Relaxed surfaces of LiSc6RhBr12 (R-3)

Miller indices refer to the conventional cell with roughly a = 13.9 Å, c = 9.4 Å. A slab's termination, or an adsorbate's site, needn't be the most stable one. Unless it was free, the lattice is the bulk crystal's, which may come from another functional.

A (11-20) slab (48 Br, 4 Li, 4 Rh and 24 Sc atoms), relaxed in r2SCAN+rVV10:
80
Lattice="8.5853 0 0 1.7621 17.5736 0 0 0 29.3746" pbc="T T F"
Br 7.717 4.626 7.524
Br 4.305 13.413 7.524
Br 4.272 3.243 8.53
Br 9.446 12.03 8.53
Br 5.14 6.955 9.081
Br 1.729 15.742 9.081
Sc 6.77 2.795 9.271
Sc 3.358 11.582 9.271
Br 0.702 1.872 9.606
Br 5.876 10.658 9.606
Sc 7.606 6.096 9.721
Sc 4.195 14.883 9.721
Br 1.677 5.585 10.183
Br 6.851 14.372 10.183
Br 5.922 0.561 10.604
Br 2.51 9.348 10.604
Sc 4.382 4.839 10.689
Sc 9.555 13.625 10.689
Li 5.058 8.619 11.181
Li 10.232 17.406 11.181
Rh 6.764 4.238 11.257
Rh 3.352 13.025 11.257
Sc 0.555 3.577 11.718
Br 7.628 7.914 11.703
Sc 5.729 12.363 11.718
Br 4.216 16.7 11.703
Br 3.248 2.904 12.259
Br 8.422 11.691 12.259
Sc 5.902 2.256 12.726
Sc 2.49 11.043 12.726
Br 4.2 6.595 12.767
Br 9.374 15.381 12.767
Sc 6.719 5.793 13.2
Sc 3.307 14.58 13.2
Br 8.43 1.51 13.309
Br 5.018 10.297 13.309
Br 0.696 5.241 13.938
Br 5.869 14.028 13.938
Br 5.024 0.188 14.401
Br 1.613 8.974 14.401
Br 5.84 3.806 14.973
Br 2.429 12.593 14.973
Br 6.757 7.539 15.436
Br 3.346 16.326 15.436
Br 2.435 2.483 16.066
Br 7.609 11.27 16.066
Sc 0.734 6.987 16.174
Sc 5.908 15.774 16.174
Sc 4.963 1.737 16.649
Br 3.253 6.185 16.607
Sc 1.551 10.524 16.649
Br 8.427 14.972 16.607
Br 7.616 1.089 17.116
Br 4.205 9.876 17.116
Sc 1.724 0.417 17.657
Br 8.41 4.867 17.672
Sc 6.898 9.203 17.657
Br 4.999 13.653 17.672
Rh 9.275 8.542 18.118
Rh 5.863 17.329 18.118
Li 2.395 4.161 18.193
Li 7.568 12.948 18.193
Sc 3.071 7.941 18.685
Sc 8.245 16.728 18.685
Br 4.943 3.432 18.771
Br 1.531 12.219 18.771
Br 5.776 7.195 19.192
Br 2.364 15.982 19.192
Sc 8.432 6.684 19.653
Sc 5.02 15.471 19.653
Br 1.577 2.122 19.768
Br 6.751 10.909 19.768
Sc 4.095 1.198 20.104
Sc 9.268 9.985 20.104
Br 2.313 5.825 20.294
Br 7.486 14.612 20.294
Br 6.592 0.75 20.845
Br 3.181 9.537 20.845
Br 8.322 8.154 21.85
Br 4.91 16.941 21.85

A (11-20) slab with CO added as an adsorbate (48 Br, 1 C, 4 Li, 1 O, 4 Rh and 24 Sc atoms), relaxed in r2SCAN+rVV10 with the first 62 atoms held:
82
Lattice="8.5853 0 0 1.7621 17.5736 0 0 0 29.3746" pbc="T T F"
Br 7.717 4.626 6.274
Br 4.305 13.413 6.274
Br 4.272 3.243 7.28
Br 9.446 12.03 7.28
Br 5.14 6.955 7.831
Br 1.729 15.742 7.831
Sc 6.77 2.795 8.021
Sc 3.358 11.582 8.021
Br 0.702 1.872 8.356
Br 5.876 10.658 8.356
Sc 7.606 6.096 8.471
Sc 4.195 14.883 8.471
Br 1.677 5.585 8.933
Br 6.851 14.372 8.933
Br 5.922 0.561 9.354
Sc 4.382 4.839 9.439
Br 2.51 9.348 9.354
Sc 9.555 13.625 9.439
Li 5.058 8.619 9.931
Li 10.232 17.406 9.931
Rh 6.764 4.238 10.007
Rh 3.352 13.025 10.007
Sc 0.555 3.577 10.468
Br 7.628 7.914 10.453
Sc 5.729 12.363 10.468
Br 4.216 16.7 10.453
Br 3.248 2.904 11.009
Br 8.422 11.691 11.009
Sc 5.902 2.256 11.476
Br 4.2 6.595 11.517
Sc 2.49 11.043 11.476
Br 9.374 15.381 11.517
Sc 6.719 5.793 11.95
Sc 3.307 14.58 11.95
Br 8.43 1.51 12.059
Br 5.018 10.297 12.059
Br 0.696 5.241 12.688
Br 5.869 14.028 12.688
Br 5.024 0.188 13.151
Br 1.613 8.974 13.151
Br 5.84 3.806 13.723
Br 2.429 12.593 13.723
Br 6.757 7.539 14.186
Br 3.346 16.326 14.186
Br 2.435 2.483 14.816
Br 7.609 11.27 14.816
Sc 0.734 6.987 14.924
Sc 5.908 15.774 14.924
Sc 4.963 1.737 15.399
Br 3.253 6.185 15.357
Sc 1.551 10.524 15.399
Br 8.427 14.972 15.357
Br 7.616 1.089 15.866
Br 4.205 9.876 15.866
Sc 1.724 0.417 16.407
Br 8.41 4.867 16.422
Sc 6.898 9.203 16.407
Br 4.999 13.653 16.422
Li 2.395 4.161 16.943
Rh 9.275 8.542 16.868
Li 7.568 12.948 16.943
Rh 5.863 17.329 16.868
Sc 3.067 7.941 17.44
Sc 8.244 16.725 17.435
Br 4.942 3.429 17.522
Br 1.539 12.234 17.49
Br 5.777 7.192 17.929
Br 2.366 15.982 17.938
Sc 8.437 6.689 18.402
Sc 5.024 15.47 18.404
Br 1.577 2.12 18.52
Br 6.727 10.909 18.497
Sc 4.094 1.197 18.856
Sc 9.271 10.02 18.887
Br 2.315 5.822 19.045
Br 7.491 14.603 19.05
Br 6.593 0.747 19.596
Br 3.205 9.527 19.592
Br 8.308 8.128 20.602
Br 4.91 16.936 20.603
C 9.231 11.522 20.79
O 9.247 12.226 21.667
